Relaxed structures: LaHS2

A uniaxial stress strained LaHS2 along [100]. Positive strain is tensile. Indices refer to the conventional cell of the ordered crystal (P21/m). The atoms and the rest of the lattice relaxed, so that the only stress is the imposed one.

LaHS2 (P21/m), relaxed in HSE06 (our DFT code):
{"group": "P2_1/m", "cell": {"a": 5.554, "b": 4.5, "c": 7.568, "beta": 108.8}, "sites": [["H", "2e", 0.4846, 0.25, 0.073], ["La", "2e", 0.172, 0.75, 0.3171], ["S", "2e", 0.2385, 0.25, 0.0615], ["S", "2e", 0.2733, 0.25, 0.5653]]}

LaHS2 (P21/m), relaxed in HISS (our DFT code):
{"group": "P2_1/m", "cell": {"a": 5.549, "b": 4.494, "c": 7.557, "beta": 108.8}, "sites": [["H", "2e", 0.4847, 0.25, 0.0719], ["La", "2e", 0.1719, 0.75, 0.3164], ["S", "2e", 0.2403, 0.25, 0.0611], ["S", "2e", 0.2735, 0.25, 0.5657]]}

LaHS2 (P21/m), relaxed in PBEsol+D3 (SIESTA):
{"group": "P2_1/m", "cell": {"a": 5.498, "b": 4.361, "c": 7.413, "beta": 108.96}, "sites": [["H", "2e", 0.495, 0.75, 0.9283], ["La", "2e", 0.1705, 0.75, 0.3147], ["S", "2e", 0.2482, 0.25, 0.0589], ["S", "2e", 0.2783, 0.25, 0.5747]]}

LaHS2 (P21/m), -1% uniaxial strain along [100], relaxed in HSE06 (our DFT code):
{"group": "P2_1/m", "cell": {"a": 5.498, "b": 4.516, "c": 7.585, "beta": 108.53}, "sites": [["H", "2e", 0.4885, 0.25, 0.0736], ["La", "2e", 0.1719, 0.75, 0.316], ["S", "2e", 0.2399, 0.25, 0.0617], ["S", "2e", 0.2721, 0.25, 0.5628]]}

LaHS2 (P21/m), -1% uniaxial strain along [100], relaxed in PBEsol (our DFT code):
{"group": "P2_1/m", "cell": {"a": 5.438, "b": 4.43, "c": 7.466, "beta": 108.4}, "sites": [["H", "2e", 0.4978, 0.25, 0.0713], ["La", "2e", 0.172, 0.75, 0.3149], ["S", "2e", 0.2432, 0.25, 0.0595], ["S", "2e", 0.2738, 0.25, 0.5663]]}

LaHS2 (P21/m), -1% uniaxial strain along [100], relaxed in r2SCAN (our DFT code):
{"group": "P2_1/m", "cell": {"a": 5.513, "b": 4.505, "c": 7.591, "beta": 108.49}, "sites": [["H", "2e", 0.4918, 0.25, 0.0744], ["La", "2e", 0.172, 0.75, 0.3154], ["S", "2e", 0.2431, 0.25, 0.0611], ["S", "2e", 0.273, 0.25, 0.5646]]}

LaHS2 (P21/m), -1% uniaxial strain along [100], relaxed in HISS (our DFT code):
{"group": "P2_1/m", "cell": {"a": 5.493, "b": 4.51, "c": 7.574, "beta": 108.52}, "sites": [["H", "2e", 0.4886, 0.25, 0.0726], ["La", "2e", 0.1719, 0.75, 0.3153], ["S", "2e", 0.2417, 0.25, 0.0614], ["S", "2e", 0.2723, 0.25, 0.5631]]}

LaHS2 (P21/m), -2% uniaxial strain along [100], relaxed in HSE06 (our DFT code):
{"group": "P2_1/m", "cell": {"a": 5.443, "b": 4.534, "c": 7.603, "beta": 108.3}, "sites": [["H", "2e", 0.4926, 0.25, 0.0746], ["La", "2e", 0.1718, 0.75, 0.315], ["S", "2e", 0.2414, 0.25, 0.0623], ["S", "2e", 0.2708, 0.25, 0.56]]}

LaHS2 (P21/m), -2% uniaxial strain along [100], relaxed in PBEsol (our DFT code):
{"group": "P2_1/m", "cell": {"a": 5.383, "b": 4.448, "c": 7.485, "beta": 108.14}, "sites": [["H", "2e", 0.4981, 0.75, 0.9278], ["La", "2e", 0.1719, 0.75, 0.3137], ["S", "2e", 0.2447, 0.25, 0.0599], ["S", "2e", 0.2723, 0.25, 0.5631]]}

LaHS2 (P21/m), -2% uniaxial strain along [100], relaxed in r2SCAN (our DFT code):
{"group": "P2_1/m", "cell": {"a": 5.457, "b": 4.522, "c": 7.609, "beta": 108.22}, "sites": [["H", "2e", 0.4959, 0.25, 0.0757], ["La", "2e", 0.1719, 0.75, 0.3143], ["S", "2e", 0.2445, 0.25, 0.0616], ["S", "2e", 0.2718, 0.25, 0.562]]}

LaHS2 (P21/m), -2% uniaxial strain along [100], relaxed in HISS (our DFT code):
{"group": "P2_1/m", "cell": {"a": 5.438, "b": 4.527, "c": 7.592, "beta": 108.26}, "sites": [["H", "2e", 0.4926, 0.25, 0.0732], ["La", "2e", 0.1718, 0.75, 0.3143], ["S", "2e", 0.2432, 0.25, 0.0618], ["S", "2e", 0.271, 0.25, 0.5603]]}

LaHS2 (P21/m), -3% uniaxial strain along [100], relaxed in HSE06 (our DFT code):
{"group": "P2_1/m", "cell": {"a": 5.387, "b": 4.551, "c": 7.623, "beta": 108.03}, "sites": [["H", "2e", 0.4964, 0.25, 0.075], ["La", "2e", 0.1717, 0.75, 0.3138], ["S", "2e", 0.2427, 0.25, 0.0626], ["S", "2e", 0.2694, 0.25, 0.557]]}

LaHS2 (P21/m), -3% uniaxial strain along [100], relaxed in PBEsol (our DFT code):
{"group": "P2_1/m", "cell": {"a": 5.328, "b": 4.466, "c": 7.505, "beta": 107.82}, "sites": [["H", "2e", 0.4944, 0.75, 0.9278], ["La", "2e", 0.172, 0.75, 0.3125], ["S", "2e", 0.2459, 0.25, 0.0601], ["S", "2e", 0.2706, 0.25, 0.5597]]}

LaHS2 (P21/m), -3% uniaxial strain along [100], relaxed in r2SCAN (our DFT code):
{"group": "P2_1/m", "cell": {"a": 5.401, "b": 4.541, "c": 7.629, "beta": 107.96}, "sites": [["H", "2e", 0.4998, 0.25, 0.0764], ["La", "2e", 0.1718, 0.75, 0.3132], ["S", "2e", 0.2458, 0.25, 0.062], ["S", "2e", 0.2704, 0.25, 0.559]]}

LaHS2 (P21/m), -3% uniaxial strain along [100], relaxed in HISS (our DFT code):
{"group": "P2_1/m", "cell": {"a": 5.382, "b": 4.545, "c": 7.611, "beta": 108.01}, "sites": [["H", "2e", 0.4966, 0.25, 0.0739], ["La", "2e", 0.1716, 0.75, 0.3132], ["S", "2e", 0.2446, 0.25, 0.0622], ["S", "2e", 0.2696, 0.25, 0.5573]]}

LaHS2 (P21/m), -3% uniaxial strain along [100], relaxed in PBEsol+D3 (SIESTA):
{"group": "P2_1/m", "cell": {"a": 5.333, "b": 4.417, "c": 7.473, "beta": 108.11}, "sites": [["H", "2e", 0.4834, 0.75, 0.9266], ["La", "2e", 0.1702, 0.75, 0.3108], ["S", "2e", 0.2519, 0.25, 0.0599], ["S", "2e", 0.2734, 0.25, 0.5646]]}

LaHS2 (P21/m), -3% uniaxial strain along [100], other dimensions held, relaxed in HSE06 (our DFT code):
{"group": "P2_1/m", "cell": {"a": 5.387, "b": 4.5, "c": 7.545, "beta": 108.27}, "sites": [["H", "2e", 0.499, 0.25, 0.0742], ["La", "2e", 0.1712, 0.75, 0.3136], ["S", "2e", 0.2453, 0.25, 0.0617], ["S", "2e", 0.2711, 0.25, 0.5606]]}

LaHS2 (P21/m), -3% uniaxial strain along [100], other dimensions held, relaxed in PBEsol (our DFT code):
{"group": "P2_1/m", "cell": {"a": 5.328, "b": 4.415, "c": 7.426, "beta": 108.18}, "sites": [["H", "2e", 0.4911, 0.75, 0.928], ["La", "2e", 0.1712, 0.75, 0.3123], ["S", "2e", 0.2491, 0.25, 0.0596], ["S", "2e", 0.2725, 0.25, 0.5637]]}

LaHS2 (P21/m), -3% uniaxial strain along [100], other dimensions held, relaxed in r2SCAN (our DFT code):
{"group": "P2_1/m", "cell": {"a": 5.401, "b": 4.489, "c": 7.552, "beta": 108.23}, "sites": [["H", "2e", 0.4977, 0.75, 0.9243], ["La", "2e", 0.1712, 0.75, 0.3129], ["S", "2e", 0.2483, 0.25, 0.0612], ["S", "2e", 0.272, 0.25, 0.5626]]}

LaHS2 (P21/m), -3% uniaxial strain along [100], other dimensions held, relaxed in HISS (our DFT code):
{"group": "P2_1/m", "cell": {"a": 5.382, "b": 4.494, "c": 7.534, "beta": 108.28}, "sites": [["H", "2e", 0.4993, 0.25, 0.0734], ["La", "2e", 0.1711, 0.75, 0.3129], ["S", "2e", 0.2472, 0.25, 0.0615], ["S", "2e", 0.2713, 0.25, 0.5609]]}
